Relaxed structures from a DFT study of WSi2 (I4/mmm); C11b structure, under a constant hydrostatic pressure of 8 GPa, in tension along [001]

They can include metastable forms, forms that only their symmetry keeps from distorting, and reference structures, such as a clean host or a free molecule. Many lattices were held, and may come from another functional.

The crystal (WSi2), relaxed in r2SCAN with its tensile strain held at 1% and its other strains free, under a hydrostatic pressure of 8 GPa:
{"group": "I4/mmm", "cell": {"a": 3.168, "c": 7.809}, "sites": [["Si", "4e", 0, 0, 0.3344], ["W", "2a", 0, 0, 0]]}

The crystal (WSi2), relaxed in r2SCAN with its tensile strain held at 2.5% and its other strains free, under a hydrostatic pressure of 8 GPa:
{"group": "I4/mmm", "cell": {"a": 3.159, "c": 7.925}, "sites": [["Si", "4e", 0, 0, 0.3346], ["W", "2a", 0, 0, 0]]}

The crystal (WSi2), relaxed in r2SCAN with its tensile strain held at 5% and its other strains free, under a hydrostatic pressure of 8 GPa:
{"group": "I4/mmm", "cell": {"a": 3.145, "c": 8.118}, "sites": [["Si", "4e", 0, 0, 0.3353], ["W", "2a", 0, 0, 0]]}

The crystal (WSi2), relaxed in r2SCAN with its tensile strain held at 7.5% and its other strains free, under a hydrostatic pressure of 8 GPa:
{"group": "I4/mmm", "cell": {"a": 3.131, "c": 8.311}, "sites": [["Si", "4e", 0, 0, 0.3361], ["W", "2a", 0, 0, 0]]}

The crystal (WSi2), relaxed in r2SCAN with its tensile strain held at 10% and its other strains free, under a hydrostatic pressure of 8 GPa:
{"group": "I4/mmm", "cell": {"a": 3.117, "c": 8.505}, "sites": [["Si", "4e", 0, 0, 0.337], ["W", "2a", 0, 0, 0]]}

The crystal (WSi2), relaxed in r2SCAN with its tensile strain held at 12.5% and its other strains free, under a hydrostatic pressure of 8 GPa:
{"group": "I4/mmm", "cell": {"a": 3.103, "c": 8.698}, "sites": [["Si", "4e", 0, 0, 0.3384], ["W", "2a", 0, 0, 0]]}

The crystal (WSi2), relaxed in r2SCAN with its tensile strain held at 15% and its other strains free, under a hydrostatic pressure of 8 GPa:
{"group": "I4/mmm", "cell": {"a": 3.09, "c": 8.891}, "sites": [["Si", "4e", 0, 0, 0.3407], ["W", "2a", 0, 0, 0]]}

The crystal (WSi2), relaxed in r2SCAN with its tensile strain held at 20% and its other strains free, under a hydrostatic pressure of 8 GPa:
{"group": "I4/mmm", "cell": {"a": 3.067, "c": 9.278}, "sites": [["Si", "4e", 0, 0, 0.345], ["W", "2a", 0, 0, 0]]}

The crystal (WSi2), relaxed in r2SCAN with its tensile strain held at 22.5% and its other strains free, under a hydrostatic pressure of 8 GPa:
{"group": "I4/mmm", "cell": {"a": 3.052, "c": 9.471}, "sites": [["Si", "4e", 0, 0, 0.3467], ["W", "2a", 0, 0, 0]]}

The crystal (WSi2), relaxed in r2SCAN with its tensile strain held at 17.5% and its other strains free, under a hydrostatic pressure of 8 GPa:
{"group": "I4/mmm", "cell": {"a": 3.077, "c": 9.084}, "sites": [["Si", "4e", 0, 0, 0.3425], ["W", "2a", 0, 0, 0]]}

The crystal (WSi2), relaxed in PBEsol with its tensile strain held at 1% and its other strains free, under a hydrostatic pressure of 8 GPa:
{"group": "I4/mmm", "cell": {"a": 3.161, "c": 7.823}, "sites": [["Si", "4e", 0, 0, 0.3341], ["W", "2a", 0, 0, 0]]}

The crystal (WSi2), relaxed in PBEsol with its tensile strain held at 2.5% and its other strains free, under a hydrostatic pressure of 8 GPa:
{"group": "I4/mmm", "cell": {"a": 3.152, "c": 7.939}, "sites": [["Si", "4e", 0, 0, 0.3343], ["W", "2a", 0, 0, 0]]}

The crystal (WSi2), relaxed in PBEsol with its tensile strain held at 5% and its other strains free, under a hydrostatic pressure of 8 GPa:
{"group": "I4/mmm", "cell": {"a": 3.137, "c": 8.132}, "sites": [["Si", "4e", 0, 0, 0.3348], ["W", "2a", 0, 0, 0]]}

The crystal (WSi2), relaxed in PBEsol with its tensile strain held at 7.5% and its other strains free, under a hydrostatic pressure of 8 GPa:
{"group": "I4/mmm", "cell": {"a": 3.122, "c": 8.326}, "sites": [["Si", "4e", 0, 0, 0.3354], ["W", "2a", 0, 0, 0]]}

The crystal (WSi2), relaxed in PBEsol with its tensile strain held at 10% and its other strains free, under a hydrostatic pressure of 8 GPa:
{"group": "I4/mmm", "cell": {"a": 3.108, "c": 8.52}, "sites": [["Si", "4e", 0, 0, 0.3365], ["W", "2a", 0, 0, 0]]}

The crystal (WSi2), relaxed in PBEsol with its tensile strain held at 12.5% and its other strains free, under a hydrostatic pressure of 8 GPa:
{"group": "I4/mmm", "cell": {"a": 3.093, "c": 8.713}, "sites": [["Si", "4e", 0, 0, 0.3382], ["W", "2a", 0, 0, 0]]}

The crystal (WSi2), relaxed in PBEsol with its tensile strain held at 15% and its other strains free, under a hydrostatic pressure of 8 GPa:
{"group": "I4/mmm", "cell": {"a": 3.079, "c": 8.907}, "sites": [["Si", "4e", 0, 0, 0.3401], ["W", "2a", 0, 0, 0]]}

The crystal (WSi2), relaxed in PBEsol with its tensile strain held at 17.5% and its other strains free, under a hydrostatic pressure of 8 GPa:
{"group": "I4/mmm", "cell": {"a": 3.065, "c": 9.101}, "sites": [["Si", "4e", 0, 0, 0.3417], ["W", "2a", 0, 0, 0]]}

The crystal (WSi2), relaxed in PBEsol with its tensile strain held at 22.5% and its other strains free, under a hydrostatic pressure of 8 GPa:
{"group": "I4/mmm", "cell": {"a": 3.032, "c": 9.488}, "sites": [["Si", "4e", 0, 0, 0.3447], ["W", "2a", 0, 0, 0]]}

The crystal (WSi2), relaxed in PBEsol with its tensile strain held at 25% and its other strains free, under a hydrostatic pressure of 8 GPa:
{"group": "I4/mmm", "cell": {"a": 3.018, "c": 9.681}, "sites": [["Si", "4e", 0, 0, 0.3469], ["W", "2a", 0, 0, 0]]}

The crystal (WSi2), relaxed in PBEsol with its tensile strain held at 20% and its other strains free, under a hydrostatic pressure of 8 GPa:
{"group": "I4/mmm", "cell": {"a": 3.049, "c": 9.294}, "sites": [["Si", "4e", 0, 0, 0.3431], ["W", "2a", 0, 0, 0]]}

The crystal (WSi2), relaxed in RPBE with its tensile strain held at 1% and its other strains free, under a hydrostatic pressure of 8 GPa:
{"group": "I4/mmm", "cell": {"a": 3.195, "c": 7.89}, "sites": [["Si", "4e", 0, 0, 0.3341], ["W", "2a", 0, 0, 0]]}

The crystal (WSi2), relaxed in RPBE with its tensile strain held at 2.5% and its other strains free, under a hydrostatic pressure of 8 GPa:
{"group": "I4/mmm", "cell": {"a": 3.186, "c": 8.008}, "sites": [["Si", "4e", 0, 0, 0.3342], ["W", "2a", 0, 0, 0]]}

The crystal (WSi2), relaxed in RPBE with its tensile strain held at 5% and its other strains free, under a hydrostatic pressure of 8 GPa:
{"group": "I4/mmm", "cell": {"a": 3.171, "c": 8.203}, "sites": [["Si", "4e", 0, 0, 0.3346], ["W", "2a", 0, 0, 0]]}

The crystal (WSi2), relaxed in RPBE with its tensile strain held at 7.5% and its other strains free, under a hydrostatic pressure of 8 GPa:
{"group": "I4/mmm", "cell": {"a": 3.156, "c": 8.398}, "sites": [["Si", "4e", 0, 0, 0.3352], ["W", "2a", 0, 0, 0]]}

The crystal (WSi2), relaxed in RPBE with its tensile strain held at 10% and its other strains free, under a hydrostatic pressure of 8 GPa:
{"group": "I4/mmm", "cell": {"a": 3.142, "c": 8.593}, "sites": [["Si", "4e", 0, 0, 0.3363], ["W", "2a", 0, 0, 0]]}

The crystal (WSi2), relaxed in RPBE with its tensile strain held at 12.5% and its other strains free, under a hydrostatic pressure of 8 GPa:
{"group": "I4/mmm", "cell": {"a": 3.129, "c": 8.789}, "sites": [["Si", "4e", 0, 0, 0.338], ["W", "2a", 0, 0, 0]]}

The crystal (WSi2), relaxed in RPBE with its tensile strain held at 15% and its other strains free, under a hydrostatic pressure of 8 GPa:
{"group": "I4/mmm", "cell": {"a": 3.115, "c": 8.984}, "sites": [["Si", "4e", 0, 0, 0.34], ["W", "2a", 0, 0, 0]]}

The crystal (WSi2), relaxed in RPBE with its tensile strain held at 17.5% and its other strains free, under a hydrostatic pressure of 8 GPa:
{"group": "I4/mmm", "cell": {"a": 3.101, "c": 9.179}, "sites": [["Si", "4e", 0, 0, 0.3417], ["W", "2a", 0, 0, 0]]}

The crystal (WSi2), relaxed in RPBE with its tensile strain held at 22.5% and its other strains free, under a hydrostatic pressure of 8 GPa:
{"group": "I4/mmm", "cell": {"a": 3.069, "c": 9.57}, "sites": [["Si", "4e", 0, 0, 0.3446], ["W", "2a", 0, 0, 0]]}

The crystal (WSi2), relaxed in RPBE with its tensile strain held at 25% and its other strains free, under a hydrostatic pressure of 8 GPa:
{"group": "I4/mmm", "cell": {"a": 3.054, "c": 9.765}, "sites": [["Si", "4e", 0, 0, 0.3467], ["W", "2a", 0, 0, 0]]}

The crystal (WSi2), relaxed in RPBE with its tensile strain held at 20% and its other strains free, under a hydrostatic pressure of 8 GPa:
{"group": "I4/mmm", "cell": {"a": 3.085, "c": 9.375}, "sites": [["Si", "4e", 0, 0, 0.343], ["W", "2a", 0, 0, 0]]}
